Relaxed structures: Ti2W3

In Ti2W3, every Ti atom was replaced by Al, Nb or Ta. Each began in the structure of Ti2W3, and the atoms and the lattice relaxed within its symmetry.

Ti2W3 (R-3m), relaxed in r2SCAN (VASP):
{"group": "R-3m", "cell": {"a": 4.492, "c": 13.734}, "sites": [["Ti", "6c", 0, 0, 0.2031], ["W", "3a", 0, 0, 0], ["W", "6c", 0, 0, 0.4032]]}

Ti2W3 (R-3m), relaxed in PBEsol (VASP):
{"group": "R-3m", "cell": {"a": 4.455, "c": 13.632}, "sites": [["Ti", "6c", 0, 0, 0.2028], ["W", "3a", 0, 0, 0], ["W", "6c", 0, 0, 0.4028]]}

Al2W3 (R-3m), relaxed in r2SCAN (VASP):
{"group": "R-3m", "cell": {"a": 4.453, "c": 13.431}, "sites": [["Al", "6c", 0, 0, 0.2004], ["W", "3a", 0, 0, 0], ["W", "6c", 0, 0, 0.403]]}

Al2W3 (R-3m), relaxed in PBEsol (VASP):
{"group": "R-3m", "cell": {"a": 4.436, "c": 13.391}, "sites": [["Al", "6c", 0, 0, 0.2005], ["W", "3a", 0, 0, 0], ["W", "6c", 0, 0, 0.4028]]}

Nb2W3 (R-3m), relaxed in r2SCAN (VASP):
{"group": "R-3m", "cell": {"a": 4.54, "c": 13.95}, "sites": [["Nb", "6c", 0, 0, 0.2011], ["W", "3a", 0, 0, 0], ["W", "6c", 0, 0, 0.4002]]}

Nb2W3 (R-3m), relaxed in PBEsol (VASP):
{"group": "R-3m", "cell": {"a": 4.512, "c": 13.847}, "sites": [["Nb", "6c", 0, 0, 0.2009], ["W", "3a", 0, 0, 0], ["W", "6c", 0, 0, 0.4001]]}

Ta2W3 (R-3m), relaxed in r2SCAN (VASP):
{"group": "R-3m", "cell": {"a": 4.547, "c": 13.925}, "sites": [["Ta", "6c", 0, 0, 0.2017], ["W", "3a", 0, 0, 0], ["W", "6c", 0, 0, 0.4009]]}

Ta2W3 (R-3m), relaxed in PBEsol (VASP):
{"group": "R-3m", "cell": {"a": 4.521, "c": 13.841}, "sites": [["Ta", "6c", 0, 0, 0.2015], ["W", "3a", 0, 0, 0], ["W", "6c", 0, 0, 0.4007]]}
